Relaxed crystal structures

Na2PtSe2 (Cmc21), relaxed in r2SCAN:
{"group": "Cmc2_1", "cell": {"a": 3.709, "b": 10.759, "c": 11.295}, "sites": [["Na", "4a", 0, 0.0617, 0], ["Na", "4a", 0, 0.3249, 0.2282], ["Pt", "4a", 0, 0.3633, 0.8818], ["Se", "4a", 0, 0.0506, 0.261], ["Se", "4a", 0, 0.2229, 0.5026]]}

Na2PtTe2 (Cmc21), relaxed in r2SCAN:
{"group": "Cmc2_1", "cell": {"a": 3.939, "b": 11.505, "c": 12.123}, "sites": [["Na", "4a", 0, 0.0546, 0], ["Na", "4a", 0, 0.3235, 0.2434], ["Pt", "4a", 0, 0.3617, 0.885], ["Te", "4a", 0, 0.0529, 0.2632], ["Te", "4a", 0, 0.2241, 0.5063]]}

Na2PdTe2 (Cmc21), relaxed in r2SCAN:
{"group": "Cmc2_1", "cell": {"a": 3.968, "b": 11.453, "c": 12.113}, "sites": [["Na", "4a", 0, 0.0593, 0], ["Na", "4a", 0, 0.3241, 0.2337], ["Pd", "4a", 0, 0.3635, 0.8832], ["Te", "4a", 0, 0.0501, 0.2623], ["Te", "4a", 0, 0.2228, 0.5043]]}

KNaPdTe2 (Cmc21), relaxed in r2SCAN:
{"group": "Cmc2_1", "cell": {"a": 4.023, "b": 12.237, "c": 12.364}, "sites": [["Na", "4a", 0, 0.058, 0], ["K", "4a", 0, 0.326, 0.2212], ["Pd", "4a", 0, 0.3639, 0.8797], ["Te", "4a", 0, 0.0507, 0.2671], ["Te", "4a", 0, 0.2233, 0.4917]]}

RbKPdTe2 (Cmc21), relaxed in PBE:
{"group": "Cmc2_1", "cell": {"a": 4.094, "b": 16.78, "c": 10.891}, "sites": [["K", "4a", 0, 0.1339, 0.542], ["Rb", "4a", 0, 0.1329, 0.9592], ["Pd", "4a", 0, 0.6424, 0.2528], ["Te", "4a", 0, 0.0388, 0.2552], ["Te", "4a", 0, 0.246, 0.2501]]}

KNaPdTe2 (Cmc21), no spin, relaxed in r2SCAN:
{"group": "Cmc2_1", "cell": {"a": 4.006, "b": 15.725, "c": 10.176}, "sites": [["Na", "4a", 0, 0.1331, 0.525], ["K", "4a", 0, 0.1337, 0.9501], ["Pd", "4a", 0, 0.6523, 0.2388], ["Te", "4a", 0, 0.0413, 0.2524], ["Te", "4a", 0, 0.2641, 0.2243]]}

Na2NiTe2 (Cmc21), relaxed in r2SCAN:
{"group": "Cmc2_1", "cell": {"a": 3.787, "b": 11.535, "c": 12.018}, "sites": [["Na", "4a", 0, 0.0609, 0], ["Na", "4a", 0, 0.323, 0.2271], ["Ni", "4a", 0, 0.3656, 0.8782], ["Te", "4a", 0, 0.052, 0.2635], ["Te", "4a", 0, 0.2171, 0.4928]]}

Ba2PtP2 (Cmc21), relaxed in PBE:
{"group": "Cmc2_1", "cell": {"a": 3.963, "b": 11.262, "c": 12.033}, "sites": [["Ba", "4a", 0, 0.0848, 0], ["Ba", "4a", 0, 0.3372, 0.2091], ["Pt", "4a", 0, 0.376, 0.871], ["P", "4a", 0, 0.0506, 0.2689], ["P", "4a", 0, 0.204, 0.4658]]}

NaLiPdTe2 (Cmc21), relaxed in r2SCAN:
{"group": "Cmc2_1", "cell": {"a": 3.972, "b": 11.154, "c": 11.321}, "sites": [["Li", "4a", 0, 0.0571, 0.02], ["Na", "4a", 0, 0.3264, 0.2564], ["Pd", "4a", 0, 0.3571, 0.9128], ["Te", "4a", 0, 0.0475, 0.2888], ["Te", "4a", 0, 0.2406, 0.5356]]}

KNaPdTe2 (Cmc21), no spin, relaxed in r2SCAN:
{"group": "Cmc2_1", "cell": {"a": 3.999, "b": 12.091, "c": 13.329}, "sites": [["K", "4a", 0, 0.0676, 0], ["Na", "4a", 0, 0.3159, 0.2475], ["Pd", "4a", 0, 0.374, 0.8635], ["Te", "4a", 0, 0.0418, 0.2558], ["Te", "4a", 0, 0.2083, 0.4718]]}

Na2PdTeSe (Cmc21), relaxed in r2SCAN:
{"group": "Cmc2_1", "cell": {"a": 3.849, "b": 11.209, "c": 11.511}, "sites": [["Na", "4a", 0, 0.0516, 0], ["Na", "4a", 0, 0.3315, 0.2318], ["Pd", "4a", 0, 0.3663, 0.8713], ["Se", "4a", 0, 0.0472, 0.2571], ["Te", "4a", 0, 0.2268, 0.4977]]}
